Relaxed surfaces of Y2Co17 (R-3m)

Miller indices refer to the conventional cell with roughly a = 8.3 Å, c = 12.2 Å. A slab's termination, or an adsorbate's site, needn't be the most stable one. Unless it was free, the lattice is the bulk crystal's, which may come from another functional.

A (10-11) slab (34 Co and 4 Y atoms, net moment 58.8 μB), relaxed in r2SCAN with the first 13 atoms held:
38
Lattice="6.2481 0 0 -0.7803 6.1992 0 0 0 26.6594" pbc="T T F"
Co 4.731 1.338 11.312
Co 0.729 4.868 11.674
Co 0.807 0.888 12.519
Co 4.688 5.287 12.519
Co -0.358 3.049 12.842
Y 2.783 3.056 12.848
Co 2.398 6.174 12.842
Co 5.078 1.032 13.811
Co 0.729 2.09 14.78
Y 0.344 5.208 14.773
Co 3.485 5.215 14.78
Co 3.1 1.177 15.102
Co 4.688 2.977 15.102
Co 5.923 0.286 7.769
Y 1.163 4.485 8.532
Co 1.489 1.382 8.674
Co 4.282 4.549 8.674
Co 3.892 0.508 8.965
Co 5.45 2.274 8.965
Co 3.209 2.68 9.75
Co 6.223 0.023 10.147
Co 2.352 0.69 10.736
Co 0.861 2.559 10.726
Co 5.077 3.779 10.736
Co 3.037 5.025 10.726
Co 2.425 3.372 15.967
Co 5.441 0.712 16.286
Co 1.539 1.367 16.896
Co 0.115 3.245 16.894
Co 4.304 4.502 16.896
Co 2.262 5.68 16.894
Co 3.944 2.032 17.502
Co -0.04 5.546 17.933
Co -0.033 1.561 18.611
Co 3.915 6.037 18.611
Co 2.48 0.667 18.876
Co 5.115 3.655 18.876
Y 2.039 3.713 19.039

A (11-20) slab (51 Co and 6 Y atoms, net moment 87.6 μB), relaxed in r2SCAN with the first 19 atoms held:
57
Lattice="6.2481 0 0 1.5606 9.2409 0 0 0 26.499" pbc="T T F"
Y 4.344 1.444 11.783
Co 1.202 1.453 11.783
Co 6.292 3.749 11.783
Co 3.904 4.62 11.783
Co 1.517 5.492 11.783
Y 3.465 7.797 11.783
Co 6.606 7.787 11.783
Co 2.368 3.279 12.983
Co 5.441 5.962 12.983
Co 0 0 13.516
Co 0.39 2.31 13.85
Co 4.739 3.744 13.832
Co 3.07 5.496 13.832
Co 1.17 6.931 13.85
Co 2.289 0.876 13.867
Co 5.519 8.365 13.867
Co 0.78 4.62 14.183
Co 4.661 1.342 14.716
Co 3.148 7.899 14.716
Co 3.124 0 7.636
Y 2.699 3.156 7.649
Y 5.109 6.085 7.649
Co 5.898 3.138 7.766
Co 1.911 6.103 7.766
Co 0.764 0.89 7.898
Co 7.044 8.35 7.898
Co 4.679 1.323 8.702
Co 3.13 7.918 8.702
Co 0.78 4.62 9.285
Co 2.321 0.887 9.669
Co 4.704 3.739 9.688
Co 3.105 5.502 9.688
Co 5.488 8.354 9.669
Co 6.618 2.312 9.776
Co 1.191 6.929 9.776
Co 0 0 10.127
Co 2.367 3.289 10.57
Co 5.442 5.952 10.57
Co 3.124 0 15.917
Co 0.764 0.874 15.883
Co 5.833 3.13 15.913
Y 2.667 3.187 15.911
Co 1.975 6.11 15.913
Y 5.142 6.054 15.911
Co 7.045 8.367 15.883
Co 4.585 1.455 17.263
Co 3.224 7.786 17.263
Co 0.78 4.62 17.69
Co 2.294 0.879 17.911
Co 5.515 8.361 17.911
Co 0 0 18.015
Co 0.447 2.338 18.02
Co 4.823 3.802 17.995
Co 2.986 5.439 17.995
Co 7.362 6.903 18.02
Co 2.666 3.113 18.637
Co 5.142 6.128 18.637

A (0001) slab (51 Co and 6 Y atoms, net moment 86.7 μB), relaxed in r2SCAN with the first 19 atoms held:
57
Lattice="8.2661 0 0 -4.133 7.1586 0 0 0 26.3837" pbc="T T F"
Y 0 4.772 11.683
Co 2.4 0 11.809
Co 5.866 0 11.809
Co -1.2 2.079 11.809
Co 1.2 2.079 11.809
Co -2.933 5.08 11.809
Co 2.933 5.08 11.809
Y 4.133 2.386 11.936
Co 0 0 12.95
Co -2.049 3.589 13.695
Co 2.049 3.589 13.695
Co 0 7.139 13.695
Co 0 2.386 13.826
Co -2.067 5.966 13.826
Co 2.067 5.966 13.826
Co 2.049 1.183 13.956
Co 6.217 1.183 13.956
Co 4.133 4.792 13.956
Co 0 4.772 14.701
Y 0 0 7.666
Y 0 4.772 7.776
Co 2.94 0.274 7.879
Co 5.327 0.274 7.879
Co 1.707 2.409 7.879
Co 6.559 2.409 7.879
Co 2.9 4.476 7.879
Co 5.366 4.476 7.879
Co 4.133 2.386 8.707
Co 0 2.379 9.597
Co -2.073 5.969 9.597
Co 2.073 5.969 9.597
Co 2.072 1.196 9.802
Co 6.194 1.196 9.802
Co 4.133 4.766 9.802
Co 4.133 0.03 9.906
Co 2.093 3.564 9.906
Co 6.173 3.564 9.906
Co 0 0 10.653
Y 4.133 2.386 15.66
Y 0 0 15.877
Co -1.177 2.75 15.861
Co 1.177 2.75 15.861
Co -2.34 4.765 15.861
Co 2.34 4.765 15.861
Co -1.163 6.803 15.861
Co 1.163 6.803 15.861
Co 0 4.772 17.134
Co 2.163 1.249 17.495
Co 6.103 1.249 17.495
Co 4.133 4.661 17.495
Co 0 2.34 17.903
Co -2.107 5.989 17.903
Co 2.107 5.989 17.903
Co 4.133 0.005 17.97
Co 2.071 3.577 17.97
Co 6.195 3.577 17.97
Co 4.133 2.386 18.431

A (01-12) slab (51 Co and 6 Y atoms, net moment 87.2 μB), relaxed in r2SCAN with the first 19 atoms held:
57
Lattice="6.2481 0 0 0 8.2661 0 0 0 28.3045" pbc="T T F"
Co 5.078 2.067 12.27
Co 5.078 6.2 12.27
Y 2.783 4.133 13.137
Co 5.89 4.133 13.127
Co 3.1 1.2 13.239
Co 3.1 7.066 13.239
Co 5.424 0 13.709
Co 0.729 2.049 13.705
Co 0.729 6.217 13.705
Co 1.564 0 14.581
Co 4.688 2.4 14.581
Co 4.688 5.866 14.581
Co 3.951 0 15.452
Co 2.398 2.049 15.457
Co 2.398 6.217 15.457
Co 0.027 1.2 15.922
Co 0.027 7.066 15.922
Y 0.344 4.133 16.024
Co 3.485 4.133 16.034
Co 5.891 2.083 7.705
Co 5.891 6.183 7.705
Y 3.437 0 8.449
Co 0.293 0 8.582
Co 3.954 2.967 8.72
Co 3.954 5.299 8.72
Co 1.533 2.129 9.069
Co 0.028 4.133 9.086
Co 1.533 6.137 9.069
Co 5.473 1.693 9.94
Co 5.473 6.573 9.94
Co 2.351 4.133 9.992
Co 3.194 2.075 10.822
Co 3.194 6.191 10.822
Co 4.75 4.133 10.866
Co 0.82 2.915 11.315
Co 0.82 5.351 11.315
Y 1.131 0 11.41
Co 4.266 0 11.396
Co 4.3 2.054 16.897
Co 4.3 6.212 16.897
Y 2.014 0 17.732
Co 5.114 0 17.797
Co 2.253 2.926 17.813
Co 2.253 5.34 17.813
Co 4.609 4.133 18.271
Co 6.197 2.081 18.364
Co 6.197 6.185 18.364
Co 3.859 1.778 19.244
Co 3.859 6.488 19.244
Co 0.75 4.133 19.259
Co 3.065 4.133 19.923
Co 1.647 2.106 20.049
Co 1.647 6.16 20.049
Co 2.843 0 20.354
Co 5.366 2.964 20.414
Co 5.366 5.302 20.414
Y 5.905 0 20.595

A (11-23) slab (68 Co and 8 Y atoms, net moment 116.7 μB), relaxed in r2SCAN with the first 27 atoms held:
76
Lattice="6.2481 0 0 -0.7803 13.232 0 0 0 27.3115" pbc="T T F"
Co 1.509 3.26 12.107
Y 1.124 9.863 12.122
Co 4.266 9.867 12.131
Co 2.344 5.486 12.213
Co 5.078 12.102 12.213
Co 0.422 1.106 12.294
Y 3.564 1.109 12.303
Co 3.179 7.712 12.318
Co 4.731 5.791 13.029
Co 5.468 3.237 13.051
Co 0.807 7.079 13.051
Co 3.1 11.629 13.423
Co 0.729 12.587 13.563
Co 3.179 3.872 13.749
Co 5.078 8.229 13.656
Co 0.807 4.83 13.889
Co 3.1 9.38 14.261
Co 5.424 10.668 14.282
Co 4.688 13.222 14.261
Y 1.124 2.117 15.008
Co 4.266 2.121 15.018
Co 0.729 8.746 14.994
Co 5.078 4.357 15.099
Co 1.564 10.973 15.099
Co -0.358 6.592 15.18
Y 2.783 6.596 15.189
Co 2.398 13.199 15.204
Co 4.758 0.718 7.782
Co 2.23 1.543 7.905
Co 0.035 2.191 8.565
Co 4.029 11.754 8.629
Co 0.038 12.941 8.667
Y 1.924 4.506 9.189
Co 1.501 11.039 9.229
Co 5.046 4.401 9.316
Co 2.389 13.226 9.315
Co 3.96 2.287 9.357
Co -0.351 6.619 9.376
Y 3.452 8.788 9.398
Co 0.332 8.931 9.563
Co 5.52 10.93 10.129
Co 5.536 0.333 10.216
Co 1.68 1.685 10.21
Co 3.94 6.129 10.585
Co 1.509 7.099 10.643
Co 5.866 2.759 10.764
Co 3.187 11.575 10.84
Co 0.858 12.584 11.039
Co 3.82 3.843 11.345
Co -0.017 5.168 11.402
Co 5.453 7.779 11.367
Co 3.926 11.285 15.917
Co 4.709 8.675 15.954
Co 0.081 12.607 15.963
Co 3.073 3.906 16.275
Co 0.715 4.868 16.448
Co 5.073 0.461 16.552
Co 2.392 9.365 16.675
Co -0.028 10.329 16.724
Co 3.034 1.549 17.105
Co 5.402 2.915 17.11
Co 4.665 5.57 17.119
Co 3.548 7.59 17.832
Co 0.736 0.947 17.956
Co 1.536 3.221 17.955
Y 0.45 7.678 17.976
Co 4.292 9.832 17.952
Co 5.118 12.063 18.006
Co 2.344 5.437 18.106
Y 1.996 11.969 18.121
Co 3.853 3.578 18.689
Co -0.068 4.764 18.691
Co 4.681 1.063 18.751
Co 2.478 1.695 19.402
Co 4.246 5.926 19.36
Co -0.044 2.559 19.514

A (01-11) slab (85 Co and 10 Y atoms, net moment 145.8 μB), relaxed in r2SCAN with the first 30 atoms held:
95
Lattice="8.2661 0 0 -4.133 14.0575 0 0 0 25.5189" pbc="T T F"
Co -2.049 12.862 10.805
Co 2.049 12.862 10.805
Co -1.2 5.57 10.995
Co 1.2 5.57 10.995
Co 0 11.394 11.312
Co 4.133 12.025 11.708
Co 4.133 2.898 11.807
Co 0 7.462 11.757
Co 0 3.529 12.203
Co -1.2 9.354 12.519
Co 1.2 9.354 12.519
Co 2.049 2.061 12.709
Co 6.217 2.061 12.709
Y 4.133 9.088 12.72
Co 2.4 4.511 12.784
Co 5.866 4.511 12.784
Co -2.067 11.54 12.784
Co 2.067 11.54 12.784
Y 0 13.992 12.848
Co 2.049 6.961 12.859
Co 6.217 6.961 12.859
Co -2.933 13.726 13.049
Co 2.933 13.726 13.049
Co 0 5.493 13.365
Co 0 1.561 13.811
Co 4.133 6.124 13.762
Co 0 11.054 13.86
Co 4.133 11.686 14.257
Co 1.2 3.453 14.573
Co 7.066 3.453 14.573
Co 4.133 4.967 7.794
Co 0 1.133 7.999
Co 4.133 1.162 8.302
Co 2.009 2.363 8.576
Co 6.257 2.364 8.576
Y 0 6.749 8.564
Y 4.133 11.78 8.642
Co 2.913 6.97 8.685
Co 5.353 6.969 8.685
Co -1.965 9.244 8.697
Co 1.966 9.245 8.697
Co -2.126 14.012 8.683
Co 2.126 14.013 8.682
Co 2.139 4.761 8.885
Co 6.128 4.761 8.884
Co -1.182 11.47 9.069
Co 1.183 11.47 9.069
Co 4.133 3.232 9.379
Co 0 3.662 9.382
Co 4.133 8.852 9.626
Co 0 13.365 9.686
Co 0 9.406 10.093
Co 2.916 1.195 10.519
Co 5.349 1.195 10.518
Co -2.02 7.986 10.637
Co 2.02 7.986 10.637
Y -0.001 0.959 10.68
Co -2.524 10.416 10.688
Co 2.524 10.416 10.688
Co 2.006 3.377 10.76
Co 6.26 3.377 10.76
Y 4.133 5.836 10.884
Y 4.133 3.185 14.649
Co 2.018 5.641 14.845
Co 6.249 5.641 14.844
Co -2.078 10.26 14.789
Co 2.078 10.26 14.789
Co 2.017 1.051 14.934
Co 6.249 1.051 14.933
Y 0.001 8.054 14.888
Co -1.63 12.683 14.877
Co 1.63 12.683 14.877
Co 2.908 7.853 15.047
Co 5.359 7.854 15.046
Co 4.133 13.685 15.474
Co 4.133 9.724 15.869
Co 4.133 0.138 15.957
Co 0 5.265 16.125
Co 4.133 5.848 16.181
Co -2.96 11.634 16.512
Co 2.96 11.634 16.512
Co 2.274 4.309 16.732
Co 5.991 4.309 16.731
Co 2.93 2.071 16.82
Co 5.336 2.071 16.819
Co -2.022 9.149 16.901
Co 2.022 9.148 16.901
Y 0 11.318 16.945
Co -2.151 13.835 16.876
Co 2.151 13.835 16.876
Y 0 2.315 16.961
Co -1.961 6.702 16.974
Co 1.961 6.701 16.975
Co 4.133 7.863 17.249
Co 0 7.994 17.585

A (10-10) slab (85 Co and 10 Y atoms, net moment 146.1 μB), relaxed in r2SCAN:
95
Lattice="8.2661 0 0 0 12.0983 0 0 0 27.231" pbc="T T F"
Co 2.292 1.997 7.841
Co 6.049 1.977 7.835
Co 6.117 6.049 7.769
Co 0.017 2.194 8.802
Co 6.526 4.058 8.8
Co 0.03 5.873 8.774
Co 7.007 8.001 8.828
Y 4.085 8.119 8.827
Co 8.24 10.063 8.839
Co 4.164 2.842 8.938
Co 1.716 4.124 8.864
Co 1.21 8.011 8.894
Y 4.126 11.966 8.857
Co 4.179 5.153 9.043
Co 1.149 0.037 9.167
Co 7.116 0.043 9.156
Co 2.015 9.99 9.942
Co 6.215 10.003 9.948
Co 6.157 6.146 10.045
Co 2.119 6.152 9.956
Co 2.053 2.027 10.058
Co 6.243 2.03 10.07
Co 2.923 4.017 10.968
Co 5.391 4.024 11.035
Co 5.803 0 11.229
Co 0.009 1.155 11.238
Co 4.139 1.887 11.222
Y 0.038 4.197 11.24
Co 4.123 10.173 11.188
Co 8.255 10.975 11.204
Co 2.469 12.096 11.218
Co 4.108 6.046 11.269
Y 0.004 7.965 11.317
Co 5.351 8.062 11.441
Co 2.921 8.072 11.46
Co 2.053 2.128 12.416
Co 6.231 2.117 12.422
Co 2.064 10.085 12.392
Co 6.194 10.082 12.393
Co 2.091 5.959 12.472
Co 6.17 5.954 12.468
Co 7.034 0.001 13.339
Co 1.205 12.096 13.297
Y 4.122 0.115 13.604
Co 0.012 2.016 13.616
Y 4.122 3.918 13.627
Co 4.132 6.92 13.646
Co 1.839 8.066 13.616
Co 6.418 8.066 13.616
Co 4.132 9.211 13.585
Co 8.264 9.951 13.56
Co 8.264 6.18 13.671
Co 1.205 4.035 13.934
Co 7.034 4.031 13.892
Co 2.053 1.905 14.815
Co 6.231 1.915 14.809
Co 2.064 6.046 14.839
Co 6.194 6.049 14.838
Co 2.091 10.172 14.759
Co 6.17 10.177 14.763
Co 2.921 8.059 15.771
Co 5.351 8.069 15.79
Y 0.004 8.166 15.914
Co 4.139 2.146 16.009
Co 0.009 2.878 15.993
Co 2.469 4.035 16.013
Co 5.803 4.033 16.002
Co 8.255 5.156 16.027
Co 4.123 5.958 16.043
Co 4.108 10.085 15.962
Y 0.038 11.934 15.991
Co 5.391 0.009 16.196
Co 2.923 0.016 16.263
Co 2.053 2.006 17.173
Co 6.243 2.002 17.161
Co 6.157 9.985 17.186
Co 2.015 6.141 17.289
Co 6.215 6.128 17.283
Co 2.119 9.979 17.275
Co 1.149 3.996 18.064
Co 7.116 3.989 18.075
Co 4.179 10.978 18.188
Co 4.164 1.191 18.293
Co 1.21 8.12 18.337
Co 0.017 1.839 18.429
Y 4.126 4.165 18.374
Co 8.24 6.068 18.392
Y 4.085 8.012 18.404
Co 7.007 8.13 18.403
Co 1.716 12.007 18.367
Co 6.526 12.073 18.431
Co 0.03 10.259 18.457
Co 2.292 2.036 19.39
Co 6.049 2.055 19.396
Co 6.117 10.082 19.462
